Relaxed surfaces of FeMnRuO6 (P312)

Miller indices refer to the conventional cell with roughly a = 5.0 Å, c = 4.3 Å. A slab's termination, or an adsorbate's site, needn't be the most stable one. Unless it was free, the lattice is the bulk crystal's, which may come from another functional.

A (10-12) slab (6 Fe, 6 Mn, 36 O and 6 Ru atoms, net moment 3.8 μB), relaxed in r2SCAN+U with the first 21 atoms held:
54
Lattice="4.9038 0 0 0 9.5385 0 0 0 26.5325" pbc="T T F"
O 4.032 1.198 11.075
Fe 2.452 7.732 11.34
O 0.821 4.754 11.592
O 1.631 0.027 11.674
Mn 2.452 1.702 11.984
O 3.211 3.41 12.279
O 4.145 8.221 12.361
Ru 0 0.442 12.629
O 0.872 2.144 12.926
O 1.58 6.955 13.008
Fe 0 3.951 13.273
O 3.273 0.973 13.525
O 4.083 5.784 13.606
Mn 0 7.459 13.917
O 0.759 9.167 14.212
O 1.693 4.439 14.293
Ru 2.452 6.199 14.561
O 4.032 3.173 14.94
O 3.323 7.901 14.859
Fe 2.452 0.169 15.206
O 0.821 6.73 15.457
O 4.003 8.844 7.106
O 1.609 7.825 7.541
Mn 2.487 0.062 7.952
O 3.321 1.601 8.278
O 4.289 6.251 8.362
Ru 0 8.177 8.54
Fe 2.45 6.584 8.718
O 0.823 0.364 8.881
O 1.572 4.881 9.083
Fe 4.707 1.93 9.425
O 3.277 8.344 9.596
O 4.085 3.827 9.675
Mn 0.034 5.467 9.989
O 0.959 7.159 10.106
O 1.691 2.449 10.409
Ru 2.443 4.158 10.694
O 3.299 5.957 10.804
O 1.636 1.942 15.626
Mn 2.455 3.611 15.864
O 3.144 5.395 16.165
O 4.064 0.589 16.301
Ru 4.85 2.345 16.637
O 0.86 4.121 16.866
Fe 4.856 5.827 16.893
O 1.649 8.836 16.924
O 3.313 3.063 17.381
O 4.298 7.487 17.602
Mn 0.039 9.275 17.862
O 0.55 1.52 18.154
Ru 2.452 8.016 18.423
O 2.16 6.371 18.612
O 3.486 9.325 19.055
O 1.007 8.727 19.302

A (0001) slab (6 Fe, 6 Mn, 36 O and 6 Ru atoms, net moment 6 μB), relaxed in r2SCAN+U:
54
Lattice="4.9038 0 0 0 8.4936 0 0 0 27.4422" pbc="T T F"
O 4.062 1.596 8.236
O 3.959 6.916 8.207
O 1.827 8.473 8.24
O 1.529 2.726 8.295
O 4.269 4.185 8.275
O 1.57 5.818 8.285
Fe 0.005 8.457 8.749
Ru 2.454 1.512 9.295
Mn 0.014 2.867 9.35
Ru 0.015 5.573 9.255
Mn 2.456 7.022 9.336
O 0.784 1.36 10.309
O 0.812 7.187 10.271
O 3.408 8.471 10.256
O 3.303 2.835 10.397
O 0.789 4.211 10.407
O 3.238 5.687 10.372
Fe 2.466 4.272 11.476
Fe 4.896 8.485 11.675
O 4.088 1.485 12.681
O 1.575 2.784 12.672
O 4.144 4.223 12.68
O 1.617 5.749 12.67
O 4.025 7.039 12.682
O 1.716 8.463 12.672
Ru 2.447 1.418 13.733
Mn 0.009 2.834 13.704
Ru 0.004 5.665 13.709
Mn 2.443 7.081 13.738
O 0.835 1.502 14.772
O 3.33 2.793 14.761
O 0.736 4.216 14.77
O 3.268 5.732 14.762
O 0.877 7.031 14.771
O 3.212 8.47 14.762
Fe 2.46 4.238 15.768
Fe 4.89 0.026 15.966
O 4.052 7.082 17.045
O 1.663 8.457 17.035
O 4.117 1.44 17.071
O 1.668 5.607 17.133
O 1.64 2.94 17.171
O 3.948 4.225 17.186
Mn 4.9 2.775 18.106
Ru 4.902 5.759 18.148
Mn 2.438 7.114 18.093
Ru 2.437 1.326 18.187
Fe 2.447 4.21 18.693
O 0.923 6.972 19.147
O 0.882 1.571 19.157
O 3.396 2.669 19.235
O 0.625 4.226 19.203
O 3.294 5.842 19.206
O 3.087 8.432 19.167

A (10-12) slab (6 Fe, 6 Mn, 36 O and 6 Ru atoms, net moment 6 μB), relaxed in r2SCAN+U with the first 20 atoms held:
54
Lattice="4.9038 0 0 0 9.5385 0 0 0 25.9341" pbc="T T F"
O 0.759 7.192 10.994
O 1.693 2.464 11.075
Ru 2.452 4.224 11.343
O 3.323 5.925 11.641
O 4.032 1.198 11.722
Fe 2.452 7.732 11.987
O 0.821 4.754 12.239
O 1.631 0.027 12.321
Mn 2.452 1.702 12.632
O 3.211 3.41 12.926
O 4.145 8.221 13.008
Ru 0 0.442 13.276
O 0.872 2.144 13.573
O 1.58 6.955 13.655
Fe 0 3.951 13.92
O 3.273 0.973 14.172
O 4.083 5.784 14.253
Mn 0 7.459 14.564
O 1.693 4.439 14.94
O 0.759 9.167 14.859
O 2.215 1.959 6.052
O 2.736 4.448 7.37
Ru 2.285 2.714 7.55
O 3.932 8.664 7.871
O 0.691 2.719 8.322
O 1.56 7.617 8.315
Fe 2.446 5.965 8.472
Mn 2.406 9.33 8.681
O 3.162 1.611 8.759
O 4.204 6.23 9.113
Ru 4.827 8.073 9.392
O 0.786 0.265 9.572
O 1.542 4.965 9.793
Fe 0.011 1.997 10.106
O 4.055 3.828 10.327
O 3.284 8.494 10.375
Mn 4.903 5.515 10.734
Ru 2.457 6.192 15.191
O 3.365 7.866 15.537
O 4.072 3.208 15.618
Fe 2.457 0.162 15.929
O 0.841 6.753 16.077
O 1.605 2.031 16.283
Mn 2.49 3.664 16.514
O 4.138 0.653 16.827
O 3.147 5.432 16.835
Ru 4.899 2.278 17.336
Fe 0.013 5.791 17.533
O 1.876 8.955 17.528
O 0.941 4.084 17.579
O 3.44 3.134 18.014
Mn 0.299 8.98 18.283
O 4.821 7.251 18.602
O 0.535 1.357 18.772

A (10-11) slab (4 Fe, 4 Mn, 24 O and 4 Ru atoms, net moment 4 μB), relaxed in r2SCAN+U with the first 16 atoms held:
36
Lattice="4.9038 0 0 2.4519 6.0727 0 0 0 25.9206" pbc="T T F"
O 3.211 5.377 10.683
Mn 2.452 3.664 10.947
O 1.631 1.977 11.186
Fe 2.452 0.133 11.453
O 5.775 4.382 11.699
Ru 4.904 2.674 11.959
O 4.145 0.921 12.265
O 3.273 3.462 12.639
O 4.032 5.999 13.281
O 5.663 2.407 13.718
Mn 4.904 0.694 13.983
O 6.535 5.079 14.221
Fe 2.452 3.236 14.489
O 3.323 1.412 14.735
Ru 4.904 5.777 14.994
O 4.145 4.024 15.3
O 6.441 5.773 7.26
O 3.354 2.195 7.639
Mn 2.6 0.657 8.015
O 4.134 4.911 8.069
O 0.905 1.284 8.504
Fe 4.791 3.02 8.512
Ru 2.518 5.572 8.816
O 1.715 3.85 9.224
O 3.328 0.348 9.628
O 4.018 2.865 10.28
O 0.826 0.524 15.661
O 1.513 3.041 16.329
O 5.626 5.555 16.789
Mn 4.814 3.858 17.122
Fe 4.973 0.284 17.396
O 4.031 2.099 17.476
O 3.255 4.536 17.856
Ru 2.27 2.742 17.986
O 1.521 1.118 18.338
O 5.755 3.722 18.698

A (2-1-12) slab (7 Fe, 7 Mn, 42 O and 7 Ru atoms, net moment 7 μB), relaxed in r2SCAN+U:
63
Lattice="6.549 0 0 0 8.4936 0 0 0 26.8827" pbc="T T F"
O 6.17 5.853 7.068
O 6.015 0.101 7.311
O 1.607 7.4 8.192
Ru 6.398 7.008 8.284
Mn 6.04 1.31 8.638
O 4.025 1.485 8.681
O 4.39 6.961 8.771
Fe 3.113 8.336 8.835
O 4.001 4.298 8.904
O 6.167 2.864 9.69
O 6.257 5.607 9.757
O 6.279 8.447 9.88
Ru 4.211 2.889 10.076
Mn 4.361 5.652 10.106
O 2.304 2.746 10.434
Fe 0.935 4.236 10.354
O 2.442 5.717 10.407
O 2.339 0.02 10.563
O 4.42 4.257 11.418
O 4.333 1.453 11.456
O 4.399 7.007 11.482
Fe 5.748 8.478 11.735
Mn 2.5 1.405 11.812
Ru 2.504 7.045 11.827
O 0.601 1.451 12.077
O 0.582 6.972 12.116
O 0.476 4.258 12.186
O 2.606 0.018 13.092
O 2.555 2.758 13.124
O 2.524 5.665 13.167
Ru 0.644 2.777 13.441
Fe 3.918 4.215 13.441
Mn 0.644 5.669 13.441
O 5.312 5.665 13.716
O 5.23 0.018 13.79
O 5.281 2.758 13.759
O 0.812 4.258 14.696
O 0.686 1.451 14.806
O 0.705 6.972 14.767
Mn 5.336 1.405 15.07
Ru 5.333 7.045 15.055
Fe 2.088 8.478 15.147
O 3.504 1.453 15.427
O 3.437 7.007 15.401
O 3.416 4.257 15.465
O 5.498 0.02 16.32
O 5.532 2.746 16.449
Fe 0.353 4.236 16.528
O 5.394 5.717 16.476
Ru 3.626 2.889 16.806
Mn 3.475 5.652 16.777
O 1.557 8.447 17.003
O 1.579 5.607 17.126
O 1.669 2.864 17.193
O 3.835 4.298 17.979
Fe 4.724 8.336 18.048
O 3.446 6.961 18.112
Mn 1.797 1.31 18.245
O 3.812 1.485 18.201
Ru 1.438 7.008 18.598
O 6.23 7.4 18.69
O 1.821 0.101 19.572
O 1.666 5.853 19.814
